Relaxed point defects in AgScSe2O8 (C2/m)

Each is one defect in a periodic cell, named by the atoms that it adds and removes. Nearby atoms may have rearranged, and its site needn't be the most stable one. Unless it was free, the lattice is the bulk crystal's, which may come from another functional.

Sc in place of one O atom (Ag8O63Sc9Se16, charge +1), loosely relaxed in r2SCAN:
96
Lattice="0 -11.2207 0 -8.151 -5.6103 -7.5951 9.0208 -5.6103 -6.9963" pbc="T T T"
Ag 0.812 -16.945 -14.511
Se -0.505 -19.676 -12.597
Se -0.424 -14.022 -12.619
O 0.485 -15.404 -12.45
O 0.439 -9.818 -12.421
O 0.496 -18.356 -12.346
O 0.58 -12.719 -12.336
O -1.619 -19.663 -11.369
O -1.564 -14.025 -11.418
O 2.69 -16.787 -11.271
O 2.703 -11.104 -11.026
Sc 0.701 -16.845 -10.889
Sc 4.96 -19.602 -10.755
Sc 4.908 -13.926 -10.752
Sc 0.71 -11.198 -10.815
O -1.423 -16.783 -10.69
O -1.361 -11.258 -10.502
O 2.889 -14.029 -10.351
O 2.925 -8.32 -10.361
O -3.609 -18.065 -9.726
O -3.628 -15.559 -9.617
O -3.466 -12.609 -9.578
Se -2.495 -16.822 -9.459
O -3.453 -9.925 -9.509
Sc -5.605 -16.856 -9.393
O 0.796 -15.369 -9.392
O 0.815 -9.678 -9.354
O 0.858 -18.238 -9.318
O 5.172 -15.484 -9.263
O 0.817 -12.695 -9.309
Se -2.49 -11.263 -9.303
O 5.225 -18.173 -9.17
O 5.194 -9.861 -9.247
Se 6.166 -16.8 -9.061
Se 1.782 -14.046 -9.126
O 5.135 -12.573 -9.118
Se 1.829 -8.373 -9.13
Se 6.115 -11.229 -9.008
O -5.911 -14.628 -8.332
O -1.885 -16.889 -7.971
O -5.759 -6.669 -7.905
O -1.906 -11.331 -7.792
O 6.946 -16.736 -7.64
O 2.417 -14.092 -7.637
O 2.479 -8.411 -7.648
O 6.781 -11.153 -7.527
Ag -8.033 -6.019 -7.501
Ag 0.429 -11.211 -7.352
Ag -3.934 -13.757 -7.333
Ag -3.982 -7.989 -7.266
Ag 0.406 -5.734 -7.276
Ag 4.751 -14.106 -7.151
Ag 4.817 -8.428 -7.157
O -1.677 -14.161 -6.965
O -5.923 -11.249 -7.001
O -1.707 -8.359 -6.863
O 2.711 -5.643 -6.765
O 2.709 -11.209 -6.708
O 7.018 -13.988 -6.493
O 7.122 -8.303 -6.526
Se -0.994 -14.172 -5.498
Se -5.244 -11.142 -5.517
O -4.375 -9.735 -5.375
Se -1.018 -8.467 -5.397
Se -5.366 -5.489 -5.435
O 0.065 -12.879 -5.349
O -4.226 -12.437 -5.268
Se 3.417 -11.278 -5.26
O -0.08 -9.855 -5.316
Se 3.332 -5.645 -5.276
O -0.094 -4.345 -5.323
O -4.341 -4.131 -5.235
O 4.303 -12.664 -5.057
O 0.028 -7.199 -5.127
O 4.328 -6.976 -5.074
O -4.28 -6.772 -5.075
O 4.397 -9.958 -4.994
O 4.314 -4.316 -5.043
O -2.019 -14.041 -4.213
O -2.069 -8.508 -4.128
O 2.275 -11.28 -4.012
O 2.234 -5.632 -4.042
Sc 0.075 -11.401 -3.914
Sc 0.183 -5.629 -3.682
Sc 4.57 -8.364 -3.568
Sc 4.474 -2.943 -3.486
O -1.849 -11.25 -3.386
O 2.493 -8.393 -3.352
O -1.819 -5.749 -3.25
O 2.568 -2.842 -2.861
O 0.57 -9.926 -2.371
O 0.269 -4.066 -2.418
O 0.599 -12.596 -2.286
Se 1.432 -8.516 -2.099
O 0.509 -7.159 -1.996
Se 1.294 -2.893 -1.742

Sc in place of one O atom (Ag8O63Sc9Se16, charge +3), loosely relaxed in r2SCAN:
96
Lattice="0 -11.2207 0 -8.151 -5.6103 -7.5951 9.0208 -5.6103 -6.9963" pbc="T T T"
Se -0.495 -19.645 -12.665
Se -0.495 -14.022 -12.669
O 0.449 -15.374 -12.454
O 0.476 -12.672 -12.496
O 0.457 -9.786 -12.5
O 0.468 -18.307 -12.443
O 2.698 -11.216 -11.481
O -1.589 -19.643 -11.415
O -1.59 -14.013 -11.421
O 2.693 -16.83 -11.329
Sc 0.72 -16.833 -10.912
Sc 0.762 -11.223 -10.921
O -1.457 -16.828 -10.695
O -1.345 -11.222 -10.57
O 2.854 -13.994 -10.512
O 2.856 -8.442 -10.506
O -3.656 -18.07 -9.597
O -3.661 -15.594 -9.601
O -3.425 -12.569 -9.556
O -3.417 -9.87 -9.542
O 0.838 -18.289 -9.407
O 4.986 -18.187 -9.431
Se -2.48 -16.83 -9.431
O 4.983 -15.479 -9.439
O 0.841 -15.373 -9.412
O 0.838 -12.682 -9.403
O 0.838 -9.759 -9.407
Sc -5.52 -16.827 -9.263
O 5.134 -12.569 -9.328
Se -2.44 -11.223 -9.347
O 5.135 -9.875 -9.328
Se 1.818 -14.025 -9.223
Se 1.816 -8.416 -9.221
Se 5.873 -16.831 -9.122
Se 6.041 -11.222 -8.982
O -5.753 -14.737 -8.206
O -5.754 -7.692 -8.213
O -1.861 -16.823 -7.948
O 2.508 -14.023 -7.757
O -1.875 -11.232 -7.822
O 2.5 -8.419 -7.752
O 6.308 -16.823 -7.556
Ag -3.592 -13.797 -7.372
Ag 0.405 -11.209 -7.361
O 6.488 -11.222 -7.422
Ag -3.594 -8.632 -7.367
Ag 0.378 -5.618 -7.267
Ag 4.77 -14.084 -7.215
Ag 4.766 -8.363 -7.217
O -5.997 -11.227 -7.075
O -1.348 -14.261 -6.852
Ag 8.769 -11.228 -6.893
O -1.343 -8.176 -6.857
Ag 8.457 -5.632 -6.885
O 7.005 -14.047 -6.557
O 7.007 -8.381 -6.562
O 2.577 -5.598 -6.648
O 2.504 -11.231 -6.465
Se -5.253 -5.61 -5.784
Se -5.282 -11.222 -5.613
O -4.307 -12.566 -5.427
O -4.314 -9.873 -5.434
O -4.261 -6.949 -5.444
O -4.257 -4.274 -5.444
Se -0.873 -14.117 -5.311
Se -0.872 -8.319 -5.313
Se 3.302 -5.61 -5.207
O 0.059 -12.735 -5.139
Se 3.368 -11.226 -5.109
O 0.057 -9.704 -5.142
O 4.299 -6.946 -5.063
O 4.31 -4.285 -5.051
O 4.32 -12.568 -4.953
O 4.315 -9.878 -4.959
O 0.128 -7.054 -4.897
O 0.125 -4.16 -4.893
O -2.064 -14.015 -4.181
O -2.064 -8.423 -4.185
Sc -4.149 -14.102 -3.921
Sc -4.151 -8.341 -3.923
O 2.325 -5.61 -3.865
Sc 0.03 -11.219 -3.789
O 2.318 -11.222 -3.729
Sc 4.555 -8.308 -3.558
Sc 4.558 -2.919 -3.552
Sc 0.303 -5.607 -3.436
O -1.85 -11.22 -3.166
O 2.478 -8.377 -3.196
O 2.477 -2.84 -3.201
O -1.657 -5.611 -2.993
O 0.604 -12.495 -2.107
O 0.611 -9.946 -2.104
Se 1.496 -8.516 -1.888
Se 1.496 -2.698 -1.893
O 0.574 -7.169 -1.721
O 0.578 -4.048 -1.72

Sc in place of one O atom (Ag8O63Sc9Se16, charge -1), loosely relaxed in r2SCAN:
96
Lattice="0 -11.2207 0 -8.151 -5.6103 -7.5951 9.0208 -5.6103 -6.9963" pbc="T T T"
Ag 0.84 -11.491 -14.548
Se -0.528 -19.715 -12.638
O 0.312 -15.469 -12.558
Se -0.646 -14.104 -12.563
O 0.542 -18.443 -12.461
O 0.365 -9.903 -12.548
O 0.395 -12.823 -12.293
O 2.711 -16.775 -11.362
O -1.522 -19.704 -11.319
O -1.716 -14.192 -11.311
O 2.651 -11.171 -11.226
Sc 0.665 -16.875 -11.016
Sc -3.807 -14.108 -10.88
Sc 0.658 -11.26 -10.907
Sc -3.521 -8.438 -10.805
O -1.244 -17.012 -10.531
O -1.377 -11.303 -10.487
O 2.98 -8.449 -10.451
O 2.922 -13.975 -10.409
O -4.366 -15.417 -9.551
Sc -5.316 -17.167 -9.521
O 0.796 -15.327 -9.534
O 0.819 -9.7 -9.468
O 1.025 -18.24 -9.426
O -3.352 -18.036 -9.412
O -3.436 -12.633 -9.384
O -3.373 -9.942 -9.37
O 5.112 -18.078 -9.292
O 5.118 -15.382 -9.256
O 0.88 -12.649 -9.315
Se 1.792 -14.039 -9.21
O 5.154 -12.461 -9.245
Se -2.431 -11.319 -9.214
O 5.221 -9.753 -9.242
Se 1.868 -8.424 -9.239
Se -2.074 -16.757 -9.064
Se 6.066 -16.733 -9.075
Se 6.15 -11.128 -9.093
O -6.388 -13.836 -8.117
O -6.091 -6.606 -7.925
O -1.213 -6.243 -7.857
O -1.714 -11.36 -7.764
O 2.403 -14.175 -7.709
O 2.469 -8.511 -7.727
O 6.778 -16.75 -7.616
O 6.871 -11.141 -7.638
Ag -4.051 -14.393 -7.483
Ag -3.948 -8.05 -7.365
Ag 0.571 -11.066 -7.322
Ag 0.89 -5.675 -7.268
Ag 4.644 -14.051 -7.104
O -5.872 -10.997 -7.068
Ag 4.67 -8.276 -7.106
O -1.712 -14.242 -6.978
O -1.712 -8.688 -6.842
O 2.837 -11.406 -6.724
O 3.121 -5.595 -6.739
O 6.882 -13.989 -6.481
O 6.852 -8.3 -6.445
Se -5.202 -11.114 -5.586
Se -5.369 -5.484 -5.595
Se -0.983 -14.102 -5.537
O -0.034 -12.719 -5.458
O -4.272 -12.486 -5.428
Se -0.989 -8.48 -5.413
O -4.246 -9.775 -5.334
O -0.023 -7.13 -5.306
O -4.352 -6.837 -5.286
O -0.001 -4.191 -5.269
Se 3.425 -11.297 -5.222
Se 3.514 -5.564 -5.153
O -4.271 -4.199 -5.233
O 0.025 -9.788 -5.144
O 4.237 -9.877 -4.981
O 4.386 -12.591 -4.837
O 4.399 -6.915 -4.798
O 4.424 -4.204 -4.837
O -2.01 -13.938 -4.248
O -2.055 -8.393 -4.15
O 2.215 -5.462 -4.154
O 2.2 -11.34 -4.061
Sc -4.031 -13.958 -3.85
Sc 0.058 -11.403 -3.815
Sc -4.083 -8.263 -3.823
Sc 0.191 -5.672 -3.746
O -1.843 -5.542 -3.394
O -1.883 -11.116 -3.345
O 2.279 -8.064 -3.312
O 2.671 -2.582 -2.573
O 0.324 -12.863 -2.418
O 0.022 -7.33 -2.314
O 0.552 -4.297 -2.303
O 0.737 -10.024 -2.217
Se 1.256 -8.424 -2.058
Se 1.227 -2.881 -1.625
Ag 0.073 -5.93 -0.075

Sc in place of one O atom (Ag8O63Sc9Se16, charge -3), loosely relaxed in r2SCAN:
96
Lattice="0 -11.2207 0 -8.151 -5.6103 -7.5951 9.0208 -5.6103 -6.9963" pbc="T T T"
Se -0.654 -19.646 -12.743
O 0.387 -15.388 -12.68
Se -0.591 -14.041 -12.717
O 0.382 -18.327 -12.62
O 0.336 -9.764 -12.591
O 0.42 -12.718 -12.525
O -1.706 -19.594 -11.488
O 2.656 -16.806 -11.364
O -1.563 -14.054 -11.39
O 2.624 -11.159 -11.415
Sc 0.578 -16.828 -11.124
Sc 0.665 -11.183 -11.059
Sc -3.584 -14.136 -10.838
O -1.381 -11.174 -10.653
Sc 5.005 -8.39 -10.722
O -1.298 -16.799 -10.578
O 2.937 -13.919 -10.481
O 2.945 -8.375 -10.43
O -3.933 -18.113 -9.939
O 0.848 -15.293 -9.696
O 0.811 -18.264 -9.549
O 0.834 -12.611 -9.486
O -3.383 -12.505 -9.519
O 0.801 -9.716 -9.541
O -3.317 -15.642 -9.404
Se -2.403 -11.168 -9.353
O -3.363 -9.818 -9.428
Sc -5.285 -16.726 -9.268
Se 1.764 -13.983 -9.329
Se 1.756 -8.377 -9.289
O 5.118 -18.117 -9.172
O 5.094 -15.432 -9.217
O 5.028 -12.526 -9.204
O 5.121 -9.811 -9.123
Se -2.069 -16.881 -9.044
Se 6.077 -16.766 -9.005
Se 6.041 -11.209 -9.022
O -1.149 -15.984 -7.985
O -5.59 -15.146 -7.952
O -1.66 -11.218 -7.913
O -5.83 -6.792 -7.947
O 2.306 -14.07 -7.794
O 2.296 -8.391 -7.757
O 6.826 -16.752 -7.57
O 6.724 -11.252 -7.551
Ag -3.928 -7.97 -7.569
Ag -7.958 -5.974 -7.584
Ag 0.796 -16.649 -7.262
Ag -3.702 -14.199 -7.334
Ag 0.503 -11.246 -7.272
Ag 4.549 -14.203 -7.123
O -5.834 -11.274 -7.05
Ag 4.522 -8.479 -7.079
O -1.737 -8.476 -6.88
O 2.948 -5.752 -6.75
O -1.646 -13.726 -6.685
O 6.82 -14.019 -6.622
O 2.674 -10.991 -6.603
O 6.799 -8.335 -6.551
Se -5.201 -5.501 -5.635
Se -5.21 -11.198 -5.544
O -4.304 -9.818 -5.355
Se -0.999 -8.422 -5.427
Se -0.905 -13.953 -5.261
O -4.228 -12.509 -5.254
O -0.092 -7.038 -5.344
O 4.07 -12.759 -5.181
Se 3.357 -11.264 -5.153
O -0.026 -9.757 -5.181
O -4.258 -6.876 -5.218
Se 3.415 -5.783 -5.179
O 0.136 -12.648 -5.121
O -0.027 -4.125 -5.145
O -4.159 -4.276 -5.031
O 4.311 -7.168 -4.933
O 4.372 -4.462 -4.906
O 4.437 -10.051 -4.821
O -2.057 -8.417 -4.152
O 2.178 -5.799 -4.108
O -1.971 -13.898 -3.989
O 2.239 -11.211 -3.898
Sc -4.069 -8.317 -3.826
Sc 0.118 -11.232 -3.564
Sc 0.141 -5.767 -3.591
Sc 4.307 -2.81 -3.404
O -1.903 -11.124 -3.298
O -1.961 -5.625 -3.319
O 2.315 -3.165 -3.035
O 2.645 -8.538 -2.744
O 0.318 -7.31 -2.424
O 0.333 -12.827 -2.291
O 0.175 -4.303 -2.129
O 0.69 -10.006 -1.995
Se 1.235 -2.994 -1.745
Se 1.456 -8.483 -1.48
Ag 0.037 -5.999 -0.282

Sc in place of one O atom (Ag8O63Sc9Se16, charge +2, atomic moments summing to 1 μB), loosely relaxed in r2SCAN:
96
Lattice="0 -11.2207 0 -8.151 -5.6103 -7.5951 9.0208 -5.6103 -6.9963" pbc="T T T"
Ag 0.806 -16.99 -14.486
Se -0.497 -19.695 -12.592
Se -0.422 -14.028 -12.629
O 0.491 -15.405 -12.446
O 0.578 -12.706 -12.374
O 0.45 -9.837 -12.426
O 0.499 -18.374 -12.339
O -1.611 -19.689 -11.363
O -1.556 -14.021 -11.425
O 2.703 -16.791 -11.279
O 2.71 -11.126 -10.962
Sc 0.727 -16.858 -10.89
Sc 4.877 -13.946 -10.757
Sc 0.688 -11.207 -10.803
Sc 4.957 -19.586 -10.744
O -1.415 -16.801 -10.682
O -1.371 -11.267 -10.504
O 2.867 -14.039 -10.382
O 2.921 -8.328 -10.363
O -3.591 -18.101 -9.661
O -3.636 -15.592 -9.644
O -3.456 -12.624 -9.562
Se -2.482 -16.829 -9.454
O -3.478 -9.938 -9.536
Sc -5.593 -16.857 -9.391
O 0.806 -15.388 -9.373
O 0.808 -9.685 -9.35
O 0.867 -18.244 -9.303
O 5.172 -15.476 -9.266
O 0.809 -12.714 -9.306
Se -2.499 -11.262 -9.302
O 5.223 -18.164 -9.159
O 5.108 -12.56 -9.156
O 5.206 -9.85 -9.237
Se 1.788 -14.055 -9.131
Se 1.834 -8.387 -9.125
Se 6.164 -16.793 -9.05
Se 6.111 -11.23 -9.019
O -5.888 -14.659 -8.339
O -1.888 -16.882 -7.953
O -1.908 -11.293 -7.795
O -5.669 -6.692 -7.847
O 2.465 -14.089 -7.658
O 6.934 -16.713 -7.622
O 2.493 -8.437 -7.646
Ag -8.06 -6.123 -7.564
O 6.785 -11.196 -7.54
Ag -3.929 -13.764 -7.323
Ag 0.415 -11.25 -7.35
Ag 0.421 -5.687 -7.306
Ag 4.771 -14.057 -7.158
Ag 4.814 -8.425 -7.152
Ag -3.853 -7.664 -7.222
O -1.667 -14.121 -6.966
O -5.917 -11.264 -7.009
O -1.781 -8.369 -6.841
O 2.695 -5.663 -6.782
O 2.674 -11.24 -6.683
O 7.011 -13.999 -6.484
O 7.121 -8.321 -6.538
Se -0.995 -14.17 -5.494
Se -5.233 -11.14 -5.529
O -4.376 -9.726 -5.389
Se -1.047 -8.47 -5.383
Se -5.441 -5.448 -5.411
O 0.086 -12.899 -5.303
O -4.209 -12.43 -5.265
O -0.118 -9.86 -5.322
Se 3.318 -5.636 -5.293
O -0.112 -4.361 -5.349
Se 3.413 -11.268 -5.25
O 0.002 -7.201 -5.158
O -4.349 -6.794 -5.16
O -4.356 -4.146 -5.216
O 4.332 -6.95 -5.072
O 4.284 -4.289 -5.086
O 4.33 -12.632 -5.028
O 4.374 -9.93 -5.015
O -2.028 -14.056 -4.215
O -2.091 -8.491 -4.112
O 2.22 -5.625 -4.058
O 2.286 -11.273 -3.98
Sc 0.082 -11.396 -3.903
Sc 0.169 -5.635 -3.705
Sc 4.575 -8.344 -3.578
Sc 4.488 -2.956 -3.508
O -1.832 -11.257 -3.36
O 2.498 -8.39 -3.349
O -1.826 -5.751 -3.266
O 2.566 -2.819 -2.908
O 0.252 -4.019 -2.478
O 0.583 -9.933 -2.363
O 0.654 -12.553 -2.188
Se 1.442 -8.516 -2.094
O 0.515 -7.163 -1.99
Se 1.324 -2.93 -1.769

Sc in place of one O atom (Ag8O63Sc9Se16, charge -2, atomic moments summing to 0.9 μB), loosely relaxed in r2SCAN:
96
Lattice="0 -11.2207 0 -8.151 -5.6103 -7.5951 9.0208 -5.6103 -6.9963" pbc="T T T"
Se -0.487 -14.037 -12.689
Se -0.633 -19.62 -12.606
O 0.554 -15.335 -12.559
O 0.433 -18.334 -12.483
O 0.459 -12.674 -12.468
O 0.328 -9.756 -12.469
O -1.578 -14.047 -11.467
O -1.705 -19.576 -11.347
O 2.759 -16.806 -11.327
O 2.65 -11.171 -11.288
Sc 0.718 -16.819 -11.029
Sc -3.629 -14.179 -10.971
Sc 0.676 -11.185 -10.964
Sc 5.016 -19.573 -10.714
O -1.203 -16.644 -10.724
O -1.37 -11.22 -10.605
O 2.921 -13.969 -10.439
O 2.961 -8.364 -10.375
O -3.537 -15.99 -9.859
O -3.576 -10.098 -9.6
O 0.889 -15.349 -9.482
O -3.237 -12.758 -9.465
O 0.813 -9.707 -9.457
O -4.361 -7.369 -9.505
O 0.858 -18.252 -9.433
Se -2.196 -17.05 -9.402
O 0.831 -12.66 -9.418
Se -2.453 -11.294 -9.359
O 5.03 -12.433 -9.257
O 5.133 -18.053 -9.174
Sc -5.535 -16.86 -9.166
O 5.159 -15.366 -9.216
Se 1.804 -13.998 -9.228
Se 1.799 -8.388 -9.202
O 5.247 -9.725 -9.066
Se 6.103 -16.716 -9.005
Se 6.098 -11.165 -9.032
O -1.617 -16.22 -8.072
O -5.449 -15.252 -8.036
O -1.778 -11.132 -7.893
O 2.413 -14.022 -7.72
O 2.385 -8.454 -7.693
O 6.805 -11.311 -7.576
O -6.097 -6.745 -7.557
O 6.818 -16.718 -7.543
Ag -3.522 -14.55 -7.459
Ag -4.153 -7.798 -7.382
Ag 0.502 -16.664 -7.293
Ag 0.427 -11.257 -7.302
Ag 4.618 -14.047 -7.073
Ag 4.685 -8.332 -7.095
O -5.831 -11.236 -7.035
O -1.84 -8.383 -6.883
O -1.58 -13.778 -6.76
O 2.777 -5.746 -6.742
O 2.644 -11.295 -6.635
O 7.036 -8.383 -6.594
O 6.828 -13.985 -6.478
Se -5.256 -5.419 -5.568
Se -5.151 -11.183 -5.55
Se -1.061 -8.368 -5.453
O -4.271 -9.781 -5.369
O -0.119 -7.006 -5.356
Se -0.897 -13.965 -5.297
O -4.17 -12.493 -5.285
O -0.078 -9.712 -5.253
O -4.318 -6.879 -5.288
Se 3.372 -11.236 -5.189
Se 3.361 -5.746 -5.221
O -0.053 -4.163 -5.199
O 0.141 -12.662 -5.134
O 4.304 -9.866 -5.095
O 4.341 -7.077 -4.968
O 4.314 -4.4 -5.006
O 4.315 -12.574 -4.935
O -4.118 -4.312 -4.905
O -2.073 -8.382 -4.144
O 2.194 -5.827 -4.066
O -1.95 -13.878 -4.024
O 2.281 -11.156 -3.918
Sc -4.095 -8.27 -3.82
Sc 0.163 -11.156 -3.679
Sc 0.167 -5.735 -3.622
O 2.246 -3.173 -3.549
Sc 4.299 -2.914 -3.412
O -1.828 -11.131 -3.255
O -1.901 -5.583 -3.326
O 2.614 -8.424 -2.855
O 0.311 -7.297 -2.411
O 0.679 -12.668 -2.284
O 0.249 -4.182 -2.207
O 0.705 -9.97 -2.037
Se 1.489 -3.003 -2.04
Se 1.455 -8.409 -1.599
Ag 0.056 -5.616 -0.138
Ag -0.037 -0.51 -0.077

Sc in place of one Ag atom (Ag7O64Sc9Se16, charge +2), loosely relaxed in r2SCAN:
96
Lattice="0 -11.2207 0 -8.151 -5.6103 -7.5951 9.0208 -5.6103 -6.9963" pbc="T T T"
O 0.369 -21.102 -12.876
Se -0.589 -19.662 -12.885
Se -0.59 -13.997 -12.887
O 0.366 -12.555 -12.883
O 0.451 -18.389 -12.62
O 0.453 -15.268 -12.622
O -1.584 -19.749 -11.578
O -1.588 -13.903 -11.583
O 2.646 -16.829 -11.408
O 2.593 -11.219 -11.282
Sc 0.622 -16.828 -11.093
Sc 0.54 -11.215 -11.053
O -1.401 -16.828 -10.722
O -1.46 -11.218 -10.701
O 2.923 -14.065 -10.459
O 2.924 -8.373 -10.455
O 0.732 -12.736 -9.679
O 0.731 -9.699 -9.672
O 0.796 -18.256 -9.555
O -3.394 -18.177 -9.593
O -3.382 -15.472 -9.58
O 0.793 -15.398 -9.557
O -3.454 -12.565 -9.574
O -3.444 -9.861 -9.564
Se -2.426 -16.83 -9.418
Se -2.486 -11.216 -9.403
Se 1.718 -14.037 -9.327
O 5.109 -12.555 -9.294
O 5.105 -9.889 -9.296
Se 1.718 -8.397 -9.324
O 5.257 -18.178 -9.192
O 5.259 -15.486 -9.196
Se 6.213 -16.833 -9.074
Se 6.077 -11.22 -9.021
O -1.748 -16.839 -7.946
O -5.984 -13.993 -7.858
O -1.773 -11.223 -7.946
O -5.981 -8.447 -7.859
O 2.241 -13.945 -7.795
O 2.239 -8.493 -7.791
O 7.033 -16.828 -7.633
O 6.666 -11.22 -7.514
Ag -3.635 -13.94 -7.416
Ag -3.635 -8.492 -7.41
Ag 0.438 -16.831 -7.302
Ag 0.436 -11.213 -7.3
Ag 4.502 -13.946 -7.191
Ag 4.498 -8.5 -7.182
O -5.79 -11.219 -7.088
O -6.164 -5.612 -6.963
O -1.376 -13.949 -6.809
O -1.375 -8.496 -6.807
O 6.847 -13.997 -6.738
O 2.646 -11.214 -6.655
O 6.849 -8.444 -6.742
O 2.622 -5.604 -6.656
Se -5.204 -11.219 -5.579
Se -5.344 -5.608 -5.522
O -4.389 -6.955 -5.4
O -4.388 -4.262 -5.404
Se -0.851 -14.041 -5.278
O -4.235 -12.552 -5.302
O -4.235 -9.886 -5.304
Se -0.85 -8.402 -5.276
Se 3.355 -11.222 -5.195
Se 3.298 -5.611 -5.182
O 4.312 -12.579 -5.036
O 4.324 -9.875 -5.022
O 0.075 -7.04 -5.048
O 4.254 -6.968 -5.017
O 4.264 -4.262 -5.008
O 0.076 -4.18 -5.047
O 0.134 -12.737 -4.93
O 0.138 -9.702 -4.925
O -2.053 -14.067 -4.144
O -2.051 -8.376 -4.141
O 2.327 -11.223 -3.9
O 2.27 -5.611 -3.881
Sc -4.075 -14.025 -3.801
Sc -4.075 -8.416 -3.801
Sc 4.511 -14.025 -3.502
Sc 0.327 -11.223 -3.549
Sc 4.511 -8.415 -3.501
Sc 0.247 -5.61 -3.512
O -1.724 -11.223 -3.315
O -1.777 -5.61 -3.196
O 2.456 -8.537 -3.016
O 2.454 -2.688 -3.02
O 0.416 -7.172 -1.984
O 0.417 -4.05 -1.982
O 0.501 -9.885 -1.721
Se 1.457 -8.443 -1.713
Se 1.458 -2.778 -1.715
O 0.5 -1.338 -1.719
Sc 0 -11.219 -0.005
Ag 0.004 -5.61 -0.005

Sc in place of one Ag atom (Ag7O64Sc9Se16, charge +1, atomic moments summing to 0.9 μB), loosely relaxed in r2SCAN:
96
Lattice="0 -11.2207 0 -8.151 -5.6103 -7.5951 9.0208 -5.6103 -6.9963" pbc="T T T"
Sc 0.956 -11.238 -14.497
Se -0.68 -19.475 -12.939
Se -0.624 -14.022 -12.86
O 0.365 -12.644 -12.88
O 0.736 -10.176 -12.93
O 0.149 -17.971 -12.755
O 0.434 -15.265 -12.571
O -1.66 -19.53 -11.568
O -1.619 -13.902 -11.554
O 2.623 -16.847 -11.416
O 2.717 -11.345 -11.27
Sc 0.631 -11.18 -11.195
Sc -3.623 -19.618 -11.099
Sc 0.577 -16.797 -11.078
Sc -3.651 -14.008 -11.068
O -1.404 -11.16 -10.764
O -1.429 -16.741 -10.617
O 2.923 -8.365 -10.483
O 2.959 -14.122 -10.416
O 0.764 -12.737 -9.72
O 0.787 -9.742 -9.661
O 0.758 -18.292 -9.609
O -3.48 -18.115 -9.603
O -3.412 -12.51 -9.619
O -3.37 -9.824 -9.555
O -3.416 -15.415 -9.488
O 0.819 -15.403 -9.483
Se -2.407 -11.186 -9.454
Se -2.488 -16.798 -9.355
Se 1.727 -14.023 -9.316
O 5.097 -12.572 -9.279
O 5.063 -9.905 -9.334
Se 1.719 -8.4 -9.349
O 5.271 -18.197 -9.175
O 5.264 -15.509 -9.183
Se 6.229 -16.849 -9.039
Se 6.05 -11.218 -9.037
O -1.696 -11.244 -7.996
O -1.833 -16.89 -7.871
O -6.009 -14.003 -7.854
O -5.976 -8.5 -7.9
O 2.245 -13.876 -7.776
O 2.249 -8.424 -7.815
O 7.049 -16.835 -7.61
O 6.625 -11.169 -7.53
Ag -3.657 -13.904 -7.414
Ag 0.497 -11.22 -7.392
Ag -3.64 -8.46 -7.42
Ag 0.404 -5.628 -7.315
Ag 4.432 -13.822 -7.225
Ag 4.476 -8.476 -7.172
O -5.773 -11.232 -7.095
O -5.97 -5.763 -6.998
O -1.388 -13.979 -6.806
O -1.382 -8.56 -6.78
O 6.543 -13.872 -6.715
O 6.79 -8.494 -6.703
O 2.639 -11.109 -6.643
O 2.599 -5.577 -6.641
Se -5.22 -11.225 -5.577
Se -5.234 -5.664 -5.521
O -4.344 -4.268 -5.4
Se -0.852 -14.059 -5.278
O -4.237 -12.552 -5.298
O -4.25 -9.892 -5.3
Se -0.839 -8.45 -5.256
O -4.215 -6.966 -5.35
Se 3.335 -11.198 -5.178
Se 3.284 -5.608 -5.17
O 4.243 -12.587 -5.075
O 0.067 -7.068 -5.062
O 4.34 -9.888 -4.965
O 4.219 -6.984 -5.025
O 4.269 -4.281 -4.98
O 0.061 -4.208 -5.047
O 0.141 -12.761 -4.941
O 0.168 -9.727 -4.9
O -2.047 -14.068 -4.135
O -2.019 -8.428 -4.099
O 2.317 -11.223 -3.877
O 2.249 -5.628 -3.875
Sc -4.073 -14.024 -3.809
Sc -4.05 -8.446 -3.789
Sc 0.316 -11.268 -3.52
Sc 0.229 -5.651 -3.517
O -1.726 -11.243 -3.301
O -1.803 -5.629 -3.211
O 2.453 -2.758 -3.063
O 2.456 -8.52 -3.007
O 0.383 -7.208 -1.993
O 0.428 -4.12 -1.993
Se 1.463 -2.826 -1.756
O 0.509 -1.409 -1.781
O 0.521 -9.917 -1.731
Se 1.439 -8.465 -1.714
Ag -0.004 -5.523 -0.029
